Relaxed crystal structures

YCd3 (Cmcm), relaxed in r2SCAN:
{"group": "Cmcm", "cell": {"a": 7.102, "b": 10.874, "c": 4.835}, "sites": [["Y", "4c", 0, 0.363, 0.25], ["Cd", "4c", 0, 0.8263, 0.25], ["Cd", "8g", 0.2139, 0.0934, 0.25]]}

Li2YSn (Fm-3m), relaxed in r2SCAN:
{"group": "Fm-3m", "cell": {"a": 6.773}, "sites": [["Y", "4a", 0, 0, 0], ["Sn", "4b", 0.5, 0.5, 0.5], ["Li", "8c", 0.25, 0.25, 0.25]]}

Li2YSn (F-43m), relaxed in r2SCAN:
{"group": "F-43m", "cell": {"a": 7.101}, "sites": [["Sn", "4a", 0, 0, 0], ["Li", "4b", 0.5, 0.5, 0.5], ["Y", "4c", 0.25, 0.25, 0.25], ["Li", "4d", 0.75, 0.75, 0.75]]}

LiYZnAl (F-43m), relaxed in r2SCAN:
{"group": "F-43m", "cell": {"a": 6.802}, "sites": [["Y", "4a", 0, 0, 0], ["Li", "4b", 0.5, 0.5, 0.5], ["Zn", "4c", 0.25, 0.25, 0.25], ["Al", "4d", 0.75, 0.75, 0.75]]}

LiYZnAl (F-43m), relaxed in r2SCAN:
{"group": "F-43m", "cell": {"a": 6.653}, "sites": [["Y", "4a", 0, 0, 0], ["Zn", "4b", 0.5, 0.5, 0.5], ["Li", "4c", 0.25, 0.25, 0.25], ["Al", "4d", 0.75, 0.75, 0.75]]}

CaYHg2 (Fm-3m), relaxed in PBEsol:
{"group": "Fm-3m", "cell": {"a": 7.357}, "sites": [["Y", "4a", 0, 0, 0], ["Ca", "4b", 0.5, 0.5, 0.5], ["Hg", "8c", 0.25, 0.25, 0.25]]}

YCd3 (Fm-3m), relaxed in PBEsol:
{"group": "Fm-3m", "cell": {"a": 7.047}, "sites": [["Y", "4a", 0, 0, 0], ["Cd", "4b", 0.5, 0.5, 0.5], ["Cd", "8c", 0.25, 0.25, 0.25]]}

YHg3 (Pm-3m), relaxed in r2SCAN:
{"group": "Pm-3m", "cell": {"a": 4.569}, "sites": [["Y", "1a", 0, 0, 0], ["Hg", "3c", 0, 0.5, 0.5]]}

LuYMg2Hg4 (P4/mmm), relaxed in r2SCAN:
{"group": "P4/mmm", "cell": {"a": 4.996, "c": 7.107}, "sites": [["Y", "1a", 0, 0, 0], ["Lu", "1d", 0.5, 0.5, 0.5], ["Mg", "1b", 0, 0, 0.5], ["Mg", "1c", 0.5, 0.5, 0], ["Hg", "4i", 0, 0.5, 0.2561]]}

YMg2Cd (F-43m), relaxed in PBEsol:
{"group": "F-43m", "cell": {"a": 7.149}, "sites": [["Y", "4a", 0, 0, 0], ["Mg", "4b", 0.5, 0.5, 0.5], ["Mg", "4c", 0.25, 0.25, 0.25], ["Cd", "4d", 0.75, 0.75, 0.75]]}

YMgHgCd (F-43m), relaxed in r2SCAN:
{"group": "F-43m", "cell": {"a": 7.142}, "sites": [["Y", "4a", 0, 0, 0], ["Mg", "4b", 0.5, 0.5, 0.5], ["Cd", "4c", 0.25, 0.25, 0.25], ["Hg", "4d", 0.75, 0.75, 0.75]]}
